Relaxed structures from a DFT study of these cases:
- RuO4 adsorbed on a full inhibitor layer of acetic acid (bound by AcOH → C2H3O2* + ½ H2; 6.7 per nm²) on bare Cu(111)
- the reaction [C2H2O2]H* + RuO4 → [C2H2O2]ORuO2(OH)* at a full inhibitor layer of acetic acid (bound by AcOH → C2H3O2* + ½ H2; 6.7 per nm²) on bare Cu(111)
- RuO4 adsorbed on a full inhibitor layer of acetic acid (bound by AcOH → C2H3O2* + ½ H2; 6.7 per nm²), less one molecule per cell, on bare Cu(111)
- the reaction RuO4 → RuO3* + O* at a full inhibitor layer of acetic acid (bound by AcOH → C2H3O2* + ½ H2; 6.7 per nm²), less one molecule per cell, on bare Cu(111)

They can include metastable forms and reference structures, such as a clean host or a free molecule. Learned potentials proposed many of the starting structures, and made any amorphous part.

A slab (C20Cu108H30O24Ru), relaxed in r2SCAN+rVV10 with the first 54 atoms held:
183
Lattice="13.0813 0 0 -6.5407 11.3288 0 0 0 27.5" pbc="T T F"
Cu 2.907 0 6
Cu 7.267 0 6
Cu 11.628 0 6
Cu 0.727 1.259 6
Cu 5.087 1.259 6
Cu 9.448 1.259 6
Cu -1.454 2.518 6
Cu 2.907 2.518 6
Cu 7.267 2.518 6
Cu 0.727 3.776 6
Cu 5.087 3.776 6
Cu 9.448 3.776 6
Cu -1.454 5.035 6
Cu 2.907 5.035 6
Cu 7.267 5.035 6
Cu -3.634 6.294 6
Cu 0.727 6.294 6
Cu 5.087 6.294 6
Cu -1.454 7.553 6
Cu 2.907 7.553 6
Cu 7.267 7.553 6
Cu -3.634 8.811 6
Cu 0.727 8.811 6
Cu 5.087 8.811 6
Cu -5.814 10.07 6
Cu -1.453 10.07 6
Cu 2.907 10.07 6
Cu 1.454 0 8.055
Cu 5.814 0 8.055
Cu 10.174 0 8.055
Cu -0.727 1.259 8.055
Cu 3.634 1.259 8.055
Cu 7.994 1.259 8.055
Cu 1.454 2.518 8.055
Cu 5.814 2.518 8.055
Cu 10.174 2.518 8.055
Cu -0.727 3.776 8.055
Cu 3.634 3.776 8.055
Cu 7.994 3.776 8.055
Cu -2.907 5.035 8.055
Cu 1.454 5.035 8.055
Cu 5.814 5.035 8.055
Cu -0.727 6.294 8.055
Cu 3.634 6.294 8.055
Cu 7.994 6.294 8.055
Cu -2.907 7.553 8.055
Cu 1.454 7.553 8.055
Cu 5.814 7.553 8.055
Cu -5.087 8.811 8.055
Cu -0.727 8.811 8.055
Cu 3.634 8.811 8.055
Cu -2.907 10.07 8.055
Cu 1.454 10.07 8.055
Cu 5.814 10.07 8.055
Cu 6.512 1.239 10.068
Cu 10.896 1.236 10.141
Cu 8.733 2.497 10.081
Cu 2.163 3.738 10.089
Cu 6.522 3.752 10.074
Cu 10.891 3.754 10.146
Cu -0.027 5.007 10.111
Cu 4.358 5.002 10.09
Cu 8.711 5.005 10.068
Cu -2.187 6.275 10.073
Cu 2.163 6.274 10.096
Cu 6.516 6.295 10.108
Cu 0 7.54 10.061
Cu 4.347 7.543 10.128
Cu 8.695 7.559 10.081
Cu -2.204 8.806 10.114
Cu 2.194 8.801 10.085
Cu -0.014 10.048 10.057
Cu -2.2 11.319 10.119
Cu 2.198 11.312 10.102
Cu 2.164 1.253 10.158
Cu -0.004 2.482 10.157
Cu 4.345 2.491 10.173
Cu 6.532 8.799 10.153
Cu -4.384 10.054 10.153
Cu 4.362 10.061 10.161
Cu 6.538 11.314 10.195
Cu 7.257 2.472 12.037
Cu 9.427 6.263 12.015
Cu 0.728 8.821 12.047
Cu 0.712 11.305 12.03
Cu 0.708 3.79 12.122
Cu 2.905 5.014 12.052
Cu 7.257 4.994 12.055
Cu 0.707 6.286 12.105
Cu 5.034 6.255 12.132
Cu -1.446 7.534 12.062
Cu 2.851 7.513 12.131
Cu -1.429 10.037 12.112
Cu -3.617 11.305 12.13
Cu 11.586 -0.001 12.223
Cu 5.118 1.234 12.205
Cu 9.397 1.257 12.156
Cu 11.614 2.517 12.159
Cu 2.932 2.551 12.214
Cu 5.14 3.746 12.174
Cu 9.382 3.781 12.16
Cu -1.542 5.022 12.173
Cu 7.27 7.473 12.171
Cu -3.616 8.759 12.17
Cu 5.064 8.772 12.165
Cu 7.256 10.011 12.232
Cu 2.86 10.052 12.177
Cu 0.754 1.243 12.275
O -0.33 7.121 13.736
O 8.616 1.569 13.972
O 1.002 4.282 13.993
O 7.829 6.908 14.036
O 2.498 7.574 14.048
O -0.861 10.088 13.974
O -3.567 11.32 14.043
O 5.63 1.001 14.109
O 11.578 2.482 14.087
O 2.998 3.266 14.103
O 8.892 3.791 14.092
O 5.816 3.99 14.074
O 4.818 5.995 14.073
O -3.394 8.167 14.054
O 5.134 8.761 14.1
O 2.354 9.814 14.069
O 11.422 0.247 14.164
O 1.093 1.19 14.245
O -1.685 5.397 14.151
O 7.15 9.729 14.181
C -0.921 6.302 14.539
C 8.647 2.67 14.612
C 1.994 3.83 14.634
C 5.482 5.085 14.62
C -4.234 7.411 14.611
C 2.445 8.686 14.64
C -0.78 11.179 14.617
C 2.078 0.564 14.724
C 11.506 1.384 14.703
C 6.12 9.237 14.72
H 4.944 3.059 15.918
C 5.983 5.37 16.03
H 6.385 6.384 15.983
C -0.627 6.503 15.989
C -3.997 7.038 16.046
C 8.335 2.597 16.075
C 1.985 4.013 16.116
H 9.363 5.981 16.067
H 0.448 6.384 16.129
C 2.454 8.669 16.141
H 0.65 11.02 16.135
C -0.441 11.07 16.072
C 2.275 0.487 16.211
C 11.53 1.447 16.204
H 7.248 2.534 16.179
C 6.05 9.222 16.221
H 6.796 4.685 16.27
H -0.878 7.529 16.261
H 2.502 4.949 16.35
H 3.203 1.007 16.463
H -0.544 1.184 16.529
H 8.748 1.688 16.506
H 0.964 4.07 16.486
H -3.2 7.639 16.474
H 2.977 7.785 16.504
H 1.421 8.638 16.495
H 2.916 9.578 16.523
H -0.851 10.148 16.482
H 5.463 10.089 16.528
H -4.139 10.769 16.487
H 5.753 0.612 16.621
H 10.837 0.723 16.63
H 11.301 2.452 16.552
H 2.522 3.209 16.605
H 8.701 3.472 16.607
H -1.169 5.794 16.609
H 8.175 7.153 16.633
H 5.532 8.331 16.575
H 7.039 9.304 16.665
H 1.452 0.929 16.766
O 5.01 2.673 16.811
O 4.986 5.389 17.039
Ru 4.899 3.908 18.238
O 3.347 3.774 18.893
O 6.33 3.962 19.127

A slab (C20Cu108H30O24Ru), relaxed in r2SCAN+rVV10 with the first 54 atoms held:
183
Lattice="13.0813 0 0 -6.5407 11.3288 0 0 0 27.5" pbc="T T F"
Cu 2.907 0 6
Cu 7.267 0 6
Cu 11.628 0 6
Cu 0.727 1.259 6
Cu 5.087 1.259 6
Cu 9.448 1.259 6
Cu -1.454 2.518 6
Cu 2.907 2.518 6
Cu 7.267 2.518 6
Cu 0.727 3.776 6
Cu 5.087 3.776 6
Cu 9.448 3.776 6
Cu -1.454 5.035 6
Cu 2.907 5.035 6
Cu 7.267 5.035 6
Cu -3.634 6.294 6
Cu 0.727 6.294 6
Cu 5.087 6.294 6
Cu -1.454 7.553 6
Cu 2.907 7.553 6
Cu 7.267 7.553 6
Cu -3.634 8.811 6
Cu 0.727 8.811 6
Cu 5.087 8.811 6
Cu -5.814 10.07 6
Cu -1.453 10.07 6
Cu 2.907 10.07 6
Cu 1.454 0 8.055
Cu 5.814 0 8.055
Cu 10.174 0 8.055
Cu -0.727 1.259 8.055
Cu 3.634 1.259 8.055
Cu 7.994 1.259 8.055
Cu 1.454 2.518 8.055
Cu 5.814 2.518 8.055
Cu 10.174 2.518 8.055
Cu -0.727 3.776 8.055
Cu 3.634 3.776 8.055
Cu 7.994 3.776 8.055
Cu -2.907 5.035 8.055
Cu 1.454 5.035 8.055
Cu 5.814 5.035 8.055
Cu -0.727 6.294 8.055
Cu 3.634 6.294 8.055
Cu 7.994 6.294 8.055
Cu -2.907 7.553 8.055
Cu 1.454 7.553 8.055
Cu 5.814 7.553 8.055
Cu -5.087 8.811 8.055
Cu -0.727 8.811 8.055
Cu 3.634 8.811 8.055
Cu -2.907 10.07 8.055
Cu 1.454 10.07 8.055
Cu 5.814 10.07 8.055
Cu 2.16 1.249 10.139
Cu 6.511 1.237 10.062
Cu 10.892 1.235 10.14
Cu 8.73 2.491 10.079
Cu 2.144 3.742 10.09
Cu 6.511 3.757 10.064
Cu 10.884 3.753 10.146
Cu -0.042 5.02 10.106
Cu 4.352 5.004 10.11
Cu 8.724 5.009 10.076
Cu 2.163 6.247 10.108
Cu -2.203 6.288 10.096
Cu 6.526 6.3 10.086
Cu 4.354 7.535 10.12
Cu 0.012 7.551 10.084
Cu 8.709 7.557 10.087
Cu -2.191 8.808 10.104
Cu 2.197 8.78 10.09
Cu 6.538 8.803 10.142
Cu 0 10.041 10.069
Cu -4.383 10.057 10.149
Cu 4.366 10.064 10.145
Cu -2.198 11.319 10.117
Cu 2.195 11.305 10.095
Cu -0.015 2.483 10.153
Cu 4.347 2.497 10.172
Cu 6.539 11.315 10.196
Cu 7.253 0.008 12.026
Cu 7.242 2.489 12.02
Cu 7.246 4.991 12.014
Cu 0.635 3.806 12.118
Cu 2.908 4.967 12.098
Cu 5.087 6.247 12.124
Cu 0.694 6.284 12.116
Cu 9.389 6.269 12.086
Cu 2.888 7.439 12.11
Cu 7.275 7.509 12.146
Cu -1.43 7.55 12.074
Cu -3.585 8.791 12.144
Cu 0.77 8.838 12.111
Cu 5.065 8.775 12.141
Cu 2.898 10.034 12.144
Cu -1.411 10.052 12.098
Cu -3.621 11.321 12.128
Cu 11.593 0.002 12.224
Cu 5.111 1.244 12.211
Cu 9.382 1.226 12.157
Cu 2.897 2.522 12.165
Cu 11.581 2.515 12.158
Cu 5.146 3.738 12.213
Cu 9.357 3.749 12.172
Cu -1.589 5.034 12.165
Cu 7.263 10.014 12.243
Cu 0.745 1.255 12.264
O -0.337 7.084 13.782
O 2.907 3.809 13.857
O 8.215 6.791 13.897
O 1.947 9.469 13.875
O 2.978 0.029 14.05
O 8.763 1.374 14.044
O -0.944 10.073 13.976
O 5.673 0.984 14.109
O 11.546 2.504 14.088
O 8.757 3.62 14.07
O 0.732 4.264 14.052
O -1.838 5.466 14.13
O 5.251 6.137 14.058
O 2.598 7.337 14.071
O -3.322 8.401 14.075
O 5.029 8.867 14.072
O 11.502 0.267 14.173
O 1.154 1.311 14.234
O 5.668 3.936 14.174
O 7.12 9.661 14.195
C 8.66 2.493 14.633
C 1.856 4.053 14.557
C -1.01 6.301 14.551
C -4.067 7.53 14.577
C 2.311 8.449 14.567
C -0.808 11.154 14.618
C 2.11 0.646 14.724
C 11.545 1.408 14.709
C 5.631 5.106 14.659
C 6.034 9.271 14.713
H 5.13 3.066 15.845
C 2.031 4.111 16.033
C -0.752 6.453 16.016
C 8.374 2.457 16.105
C 6.144 5.324 16.077
H 6.592 6.318 16.086
C -4.025 7.318 16.06
C 2.35 8.618 16.053
C -0.493 11.025 16.077
C 2.296 0.575 16.213
C 11.604 1.47 16.209
H 7.289 2.439 16.236
H 0.311 6.288 16.192
C 5.913 9.269 16.211
H 0.595 10.948 16.158
H 6.924 4.592 16.289
H 2.58 5.025 16.282
H 9.169 6.255 16.273
H -0.972 7.481 16.307
H 2.767 9.595 16.294
H 2.648 3.277 16.356
H 1.327 8.593 16.432
H 3.264 1.016 16.464
H -0.483 1.146 16.516
H 1.076 4.096 16.55
H 8.111 7.648 16.492
H 2.932 7.823 16.514
H -3.219 7.893 16.506
H 5.121 9.966 16.483
H -0.934 10.112 16.472
H -4.209 10.852 16.501
H 5.718 0.573 16.628
H 10.883 0.783 16.649
H 8.767 1.547 16.55
H 11.431 2.484 16.562
H 8.78 3.334 16.605
H -1.343 5.753 16.6
H 5.605 8.281 16.558
O 5.053 2.641 16.724
H 6.839 9.577 16.691
H 1.513 1.093 16.76
O 5.142 5.34 17.083
Ru 4.916 3.813 18.199
O 3.32 3.727 18.752
O 6.289 3.737 19.175

A slab (C18Cu108H27O22Ru), relaxed in r2SCAN+rVV10 with the first 54 atoms held:
176
Lattice="13.0813 0 0 -6.5407 11.3288 0 0 0 22.5" pbc="T T F"
Cu 2.907 0 6
Cu 7.267 0 6
Cu 11.628 0 6
Cu 0.727 1.259 6
Cu 5.087 1.259 6
Cu 9.448 1.259 6
Cu -1.454 2.518 6
Cu 2.907 2.518 6
Cu 7.267 2.518 6
Cu 0.727 3.776 6
Cu 5.087 3.776 6
Cu 9.448 3.776 6
Cu -1.454 5.035 6
Cu 2.907 5.035 6
Cu 7.267 5.035 6
Cu -3.634 6.294 6
Cu 0.727 6.294 6
Cu 5.087 6.294 6
Cu -1.454 7.553 6
Cu 2.907 7.553 6
Cu 7.267 7.553 6
Cu -3.634 8.811 6
Cu 0.727 8.811 6
Cu 5.087 8.811 6
Cu -5.814 10.07 6
Cu -1.453 10.07 6
Cu 2.907 10.07 6
Cu 1.454 0 8.056
Cu 5.814 0 8.056
Cu 10.174 0 8.056
Cu -0.727 1.259 8.056
Cu 3.634 1.259 8.056
Cu 7.994 1.259 8.056
Cu 1.454 2.518 8.056
Cu 5.814 2.518 8.056
Cu 10.174 2.518 8.056
Cu -0.727 3.776 8.056
Cu 3.634 3.776 8.056
Cu 7.994 3.776 8.056
Cu -2.907 5.035 8.056
Cu 1.454 5.035 8.056
Cu 5.814 5.035 8.056
Cu -0.727 6.294 8.056
Cu 3.634 6.294 8.056
Cu 7.994 6.294 8.056
Cu -2.907 7.553 8.056
Cu 1.454 7.553 8.056
Cu 5.814 7.553 8.056
Cu -5.087 8.811 8.056
Cu -0.727 8.811 8.056
Cu 3.634 8.811 8.056
Cu -2.907 10.07 8.056
Cu 1.454 10.07 8.056
Cu 5.814 10.07 8.056
Cu 2.166 1.245 10.148
Cu 6.534 1.241 10.083
Cu 10.879 1.236 10.083
Cu 0.002 2.504 10.121
Cu 4.351 2.49 10.092
Cu 8.731 2.508 10.098
Cu 2.173 3.746 10.094
Cu 6.552 3.756 10.084
Cu 10.887 3.77 10.107
Cu -0.004 5.01 10.094
Cu 4.339 5.032 10.094
Cu 8.697 5.032 10.142
Cu -2.208 6.277 10.111
Cu 2.171 6.293 10.105
Cu -0.026 7.535 10.05
Cu 4.355 7.535 10.148
Cu -2.199 8.795 10.134
Cu 2.198 8.797 10.075
Cu -4.364 10.046 10.143
Cu -0.015 10.058 10.054
Cu 4.366 10.052 10.128
Cu -6.53 11.313 10.14
Cu -2.197 11.315 10.111
Cu 2.172 11.315 10.116
Cu 6.523 6.291 10.151
Cu 8.688 7.544 10.153
Cu 6.547 8.809 10.154
Cu 5.093 3.754 12.036
Cu 0.728 8.789 11.999
Cu 5.113 1.279 12.122
Cu 7.275 2.469 12.09
Cu 11.615 2.512 12.086
Cu 9.443 3.775 12.147
Cu -1.452 4.978 12.116
Cu 2.858 5.028 12.103
Cu 0.695 6.326 12.07
Cu -1.443 7.528 12.122
Cu 5.075 8.805 12.15
Cu -1.439 10.042 12.122
Cu 2.879 10.052 12.136
Cu 0.696 11.247 12.103
Cu -3.605 11.327 12.139
Cu 5.089 11.296 12.132
Cu 9.414 1.218 12.162
Cu 0.734 1.291 12.233
Cu 2.96 2.514 12.153
Cu 0.723 3.763 12.151
Cu 7.226 4.996 12.167
Cu 5.005 6.247 12.19
Cu 9.431 6.264 12.158
Cu 2.858 7.547 12.177
Cu 7.231 7.521 12.225
Cu -3.599 8.779 12.192
Cu -5.79 10.078 12.206
O 11.07 1.25 13.521
O 8.126 1.749 13.819
O 1.783 4.601 13.842
O -0.409 7.098 13.832
O -0.461 10.479 13.855
O 6.595 4.401 13.969
O -1.064 4.972 14.046
O 5.398 1.269 14.083
O 0.445 1.73 14.085
O 3.151 2.858 14.108
O 9.373 3.579 14.107
O 4.755 5.67 14.112
O -3.572 6.35 14.092
O 2.459 7.755 14.097
O -3.243 8.564 14.124
O 5.117 8.758 14.076
O 2.544 10.002 14.058
O -5.56 10.245 14.14
O -3.595 11.313 14.066
O 6.962 7.494 14.18
C -0.642 6.042 14.53
C 5.729 0.166 14.56
C 8.72 2.621 14.558
C 2.382 3.725 14.57
C 5.625 4.907 14.612
C -3.431 7.447 14.687
C 5.992 8.106 14.706
C 2.455 8.889 14.652
C -4.565 10.795 14.683
Ru 12.046 1.45 15.118
C 8.605 2.42 16.037
O -1.364 2.868 15.985
C 2.125 3.764 16.043
C -0.34 6.139 15.991
C -0.768 11.32 16.047
O 5.511 11.311 15.962
H 5.251 3.455 16.085
C 5.513 4.516 16.056
H 0.744 6.219 16.083
C 2.284 8.939 16.144
H 1.061 3.586 16.209
C -3.499 7.44 16.189
C 5.808 8.039 16.194
C -4.517 10.876 16.182
H 9.003 1.435 16.292
H 7.547 2.426 16.302
H -1.142 10.33 16.309
H 6.815 0.053 16.366
H 2.363 4.754 16.432
H -0.764 7.056 16.396
H 4.826 7.607 16.389
H 1.24 9.186 16.351
H 1.901 0.596 16.465
H 5.194 0.767 16.543
H 6.48 4.641 16.543
H -0.706 5.263 16.521
H -4.484 7.814 16.468
H -3.539 10.547 16.528
H 2.716 3.007 16.551
H 9.15 3.189 16.576
H 4.75 5.097 16.568
H -3.371 6.432 16.578
H 2.509 7.976 16.597
H -2.761 8.121 16.61
H 5.803 9.055 16.591
H 2.916 9.722 16.562
H -5.31 10.293 16.64
H 6.572 7.433 16.672

A slab (C18Cu108H27O22Ru), relaxed in r2SCAN+rVV10 with the first 54 atoms held:
176
Lattice="13.0813 0 0 -6.5407 11.3288 0 0 0 22.5" pbc="T T F"
Cu 2.907 0 6
Cu 7.267 0 6
Cu 11.628 0 6
Cu 0.727 1.259 6
Cu 5.087 1.259 6
Cu 9.448 1.259 6
Cu -1.454 2.518 6
Cu 2.907 2.518 6
Cu 7.267 2.518 6
Cu 0.727 3.776 6
Cu 5.087 3.776 6
Cu 9.448 3.776 6
Cu -1.454 5.035 6
Cu 2.907 5.035 6
Cu 7.267 5.035 6
Cu -3.634 6.294 6
Cu 0.727 6.294 6
Cu 5.087 6.294 6
Cu -1.454 7.553 6
Cu 2.907 7.553 6
Cu 7.267 7.553 6
Cu -3.634 8.811 6
Cu 0.727 8.811 6
Cu 5.087 8.811 6
Cu -5.814 10.07 6
Cu -1.453 10.07 6
Cu 2.907 10.07 6
Cu 1.454 0 8.056
Cu 5.814 0 8.056
Cu 10.174 0 8.056
Cu -0.727 1.259 8.056
Cu 3.634 1.259 8.056
Cu 7.994 1.259 8.056
Cu 1.454 2.518 8.056
Cu 5.814 2.518 8.056
Cu 10.174 2.518 8.056
Cu -0.727 3.776 8.056
Cu 3.634 3.776 8.056
Cu 7.994 3.776 8.056
Cu -2.907 5.035 8.056
Cu 1.454 5.035 8.056
Cu 5.814 5.035 8.056
Cu -0.727 6.294 8.056
Cu 3.634 6.294 8.056
Cu 7.994 6.294 8.056
Cu -2.907 7.553 8.056
Cu 1.454 7.553 8.056
Cu 5.814 7.553 8.056
Cu -5.087 8.811 8.056
Cu -0.727 8.811 8.056
Cu 3.634 8.811 8.056
Cu -2.907 10.07 8.056
Cu 1.454 10.07 8.056
Cu 5.814 10.07 8.056
Cu 2.187 1.248 10.117
Cu 6.529 1.232 10.078
Cu 10.876 1.233 10.071
Cu -0.007 2.492 10.089
Cu 4.359 2.501 10.116
Cu 8.729 2.515 10.084
Cu 2.161 3.746 10.126
Cu 6.543 3.751 10.082
Cu 10.876 3.787 10.103
Cu -0.008 4.977 10.079
Cu 4.341 5.021 10.118
Cu 8.698 5.041 10.121
Cu -2.204 6.296 10.112
Cu 2.173 6.274 10.095
Cu 6.517 6.298 10.141
Cu -0.019 7.523 10.081
Cu 4.352 7.531 10.131
Cu 8.682 7.548 10.15
Cu -2.205 8.792 10.133
Cu 2.186 8.801 10.077
Cu 6.544 8.808 10.148
Cu -4.364 10.047 10.136
Cu -0.001 10.024 10.076
Cu 4.365 10.054 10.115
Cu -2.184 11.312 10.102
Cu 2.164 11.322 10.098
Cu 6.547 11.305 10.11
Cu 11.572 2.537 12.043
Cu 0.698 6.188 12.04
Cu 2.951 0 12.114
Cu 0.755 1.229 12.127
Cu 9.432 1.235 12.137
Cu 5.125 1.271 12.132
Cu 7.296 2.454 12.06
Cu 5.12 3.757 12.098
Cu 9.431 3.802 12.146
Cu -1.477 5.018 12.112
Cu 2.851 5.015 12.139
Cu 7.246 5.021 12.118
Cu 2.873 7.532 12.124
Cu 0.754 8.71 12.089
Cu 5.054 8.815 12.135
Cu -1.438 10.037 12.106
Cu 2.896 10.091 12.098
Cu 0.706 11.23 12.087
Cu 5.094 11.321 12.13
Cu 2.971 2.523 12.176
Cu 0.692 3.668 12.208
Cu 5.004 6.276 12.196
Cu 9.424 6.285 12.15
Cu 7.215 7.541 12.236
Cu -1.432 7.557 12.155
Cu -3.626 8.793 12.191
Cu -5.808 10.087 12.192
O 11.142 1.288 13.532
O 0.446 2.277 13.742
O 8.144 1.699 13.789
O 6.336 4.221 13.793
O -0.389 5.412 13.773
O -0.361 10.491 13.798
O 1.938 8.067 13.867
O 2.936 0.01 14.038
O 5.417 1.24 14.108
O 3.237 2.857 14.101
O 9.245 3.615 14.109
O 2.33 4.902 14.056
O -3.568 6.354 14.082
O -0.915 7.55 14.12
O -3.474 8.593 14.137
O 5.034 8.788 14.064
O 2.627 10.188 14.061
O -5.676 10.497 14.121
O 4.914 5.888 14.207
O 6.97 7.67 14.208
C 5.779 0.136 14.544
C 8.695 2.584 14.541
C -0.514 6.44 14.533
C 5.687 4.992 14.593
C 2.299 9.088 14.556
C 2.71 3.856 14.656
C -3.492 7.459 14.685
C 5.984 8.267 14.713
C -4.608 10.904 14.662
Ru -0.914 1.917 14.988
O -1.445 3.414 15.577
H 0.978 6.128 15.949
C 8.664 2.309 16.012
C -0.104 6.267 15.957
C 2.274 8.934 16.045
C -0.743 11.204 16.018
O 12.409 0.656 16.091
C 2.505 3.792 16.145
C 5.915 4.745 16.052
H 9.156 1.35 16.192
C -3.396 7.414 16.184
C 5.869 8.372 16.207
H -1.133 10.203 16.204
C -4.494 10.901 16.159
H 7.624 2.211 16.328
H 1.445 3.595 16.328
H 5.693 3.698 16.265
H 6.974 4.912 16.262
H 2.672 7.956 16.313
H -0.56 5.362 16.356
H 1.233 8.967 16.373
H -3.565 10.398 16.426
H 0.294 11.229 16.36
H 2.111 0.607 16.502
H -3.231 6.394 16.527
H 4.986 7.814 16.521
H -2.589 8.065 16.516
H 5.713 9.42 16.467
H 2.84 9.729 16.523
H 5.216 0.624 16.55
H 3.097 2.989 16.578
H 9.167 3.097 16.566
H 2.752 4.747 16.608
H -0.364 7.14 16.551
H -4.325 7.799 16.604
H -5.345 10.424 16.63
H 5.303 5.397 16.669
H 6.744 7.975 16.713

A slab (C18Cu108H27O22Ru), relaxed in r2SCAN+rVV10 with the first 54 atoms held:
176
Lattice="13.0813 0 0 -6.5407 11.3288 0 0 0 22.5" pbc="T T F"
Cu 2.907 0 6
Cu 7.267 0 6
Cu 11.628 0 6
Cu 0.727 1.259 6
Cu 5.087 1.259 6
Cu 9.448 1.259 6
Cu -1.454 2.518 6
Cu 2.907 2.518 6
Cu 7.267 2.518 6
Cu 0.727 3.776 6
Cu 5.087 3.776 6
Cu 9.448 3.776 6
Cu -1.454 5.035 6
Cu 2.907 5.035 6
Cu 7.267 5.035 6
Cu -3.634 6.294 6
Cu 0.727 6.294 6
Cu 5.087 6.294 6
Cu -1.454 7.553 6
Cu 2.907 7.553 6
Cu 7.267 7.553 6
Cu -3.634 8.811 6
Cu 0.727 8.811 6
Cu 5.087 8.811 6
Cu -5.814 10.07 6
Cu -1.453 10.07 6
Cu 2.907 10.07 6
Cu 1.454 0 8.056
Cu 5.814 0 8.056
Cu 10.174 0 8.056
Cu -0.727 1.259 8.056
Cu 3.634 1.259 8.056
Cu 7.994 1.259 8.056
Cu 1.454 2.518 8.056
Cu 5.814 2.518 8.056
Cu 10.174 2.518 8.056
Cu -0.727 3.776 8.056
Cu 3.634 3.776 8.056
Cu 7.994 3.776 8.056
Cu -2.907 5.035 8.056
Cu 1.454 5.035 8.056
Cu 5.814 5.035 8.056
Cu -0.727 6.294 8.056
Cu 3.634 6.294 8.056
Cu 7.994 6.294 8.056
Cu -2.907 7.553 8.056
Cu 1.454 7.553 8.056
Cu 5.814 7.553 8.056
Cu -5.087 8.811 8.056
Cu -0.727 8.811 8.056
Cu 3.634 8.811 8.056
Cu -2.907 10.07 8.056
Cu 1.454 10.07 8.056
Cu 5.814 10.07 8.056
Cu 10.892 1.209 10.045
Cu 0.008 2.497 10.049
Cu 10.876 3.788 10.045
Cu 2.177 1.253 10.111
Cu 6.533 1.279 10.093
Cu 4.371 2.516 10.134
Cu 8.719 2.515 10.068
Cu 2.205 3.744 10.107
Cu 6.543 3.799 10.112
Cu -0.001 5.019 10.104
Cu 4.353 5.027 10.119
Cu 8.719 5.058 10.143
Cu -2.181 6.298 10.119
Cu 2.173 6.262 10.129
Cu 6.538 6.291 10.142
Cu 0.012 7.528 10.125
Cu 4.342 7.53 10.137
Cu -2.203 8.816 10.141
Cu 2.177 8.776 10.104
Cu 6.528 8.796 10.135
Cu -4.395 10.041 10.139
Cu -0.035 10.044 10.108
Cu 4.361 10.048 10.111
Cu -2.2 11.319 10.125
Cu 2.14 11.293 10.063
Cu 8.723 7.533 10.153
Cu 6.535 11.318 10.16
Cu 11.561 2.467 11.934
Cu 9.382 1.252 12.042
Cu 7.25 0.009 12.075
Cu 5.119 1.268 12.148
Cu 7.302 2.564 12.104
Cu 0.764 3.729 12.067
Cu 9.471 3.742 12.112
Cu 5.151 3.777 12.149
Cu -1.459 4.994 12.114
Cu 2.918 4.982 12.143
Cu 5.079 6.281 12.15
Cu -1.419 7.569 12.105
Cu 0.713 8.823 12.123
Cu 5.018 8.782 12.136
Cu 2.853 10.019 12.103
Cu -3.691 11.303 12.104
Cu 0.692 1.271 12.168
Cu 2.992 2.471 12.205
Cu 7.331 5.086 12.207
Cu 0.694 6.215 12.191
Cu -3.558 6.29 12.244
Cu 2.84 7.499 12.173
Cu 7.26 7.567 12.164
Cu -3.664 8.808 12.192
Cu -1.505 10.071 12.2
Cu 7.173 10.081 12.228
Cu 11.629 0.062 12.279
O 10.001 0.014 13.262
O -1.834 3.59 13.503
O 0.8 2.521 13.704
O 6.433 0.776 13.755
O 8.414 2.843 13.807
O 2.416 0.067 13.994
O 0.547 5.453 14.047
O -1.186 7.538 14.021
O 1.17 9.306 13.99
O 3.543 1.987 14.096
O 5.348 3.875 14.077
O 2.654 4.71 14.056
O -2.88 6.079 14.135
O 5.053 6.098 14.053
O 2.499 7.513 14.113
O 7.352 7.651 14.09
O -3.779 8.745 14.138
O 4.829 8.919 14.064
O 6.45 10.457 14.092
O 7.783 4.95 14.164
O -1.438 10.366 14.186
Ru -0.863 2.266 14.416
C 2.911 1.032 14.628
C 8.215 3.854 14.571
C 1.568 4.971 14.624
C 5.189 4.994 14.639
C -1.94 6.751 14.649
C 1.859 8.458 14.633
C -0.687 11.28 14.562
C 8.326 8.177 14.69
C 5.562 9.739 14.659
O 11.705 1.527 15.81
C 6.12 0.189 16.015
C 8.541 3.658 16.019
C 2.707 1.034 16.117
H 9.557 3.269 16.103
C 1.473 4.694 16.098
C 5.19 5.042 16.14
C -1.683 6.618 16.123
C 1.893 8.611 16.127
C 5.343 9.914 16.132
H 7.2 0.193 16.169
C 8.322 8.069 16.189
H 1.65 1.24 16.309
H 5.748 1.183 16.272
H 0.497 4.27 16.336
H -0.627 6.396 16.264
H 4.508 10.607 16.252
H 7.869 2.901 16.429
H 2.268 4.018 16.403
H 8.71 7.079 16.441
H 2.21 9.626 16.37
H 2.928 0.044 16.516
H 4.338 5.634 16.475
H 6.099 5.556 16.46
H 0.883 8.477 16.518
H 3.317 1.794 16.601
H 5.155 4.043 16.569
H 8.437 4.588 16.572
H 1.578 5.636 16.642
H -2.293 5.835 16.568
H -1.893 7.576 16.601
H 2.577 7.895 16.575
H 7.307 8.133 16.571
H -4.122 8.827 16.64
H 5.071 8.958 16.578
H 6.213 10.351 16.616
H -0.896 10.76 16.633
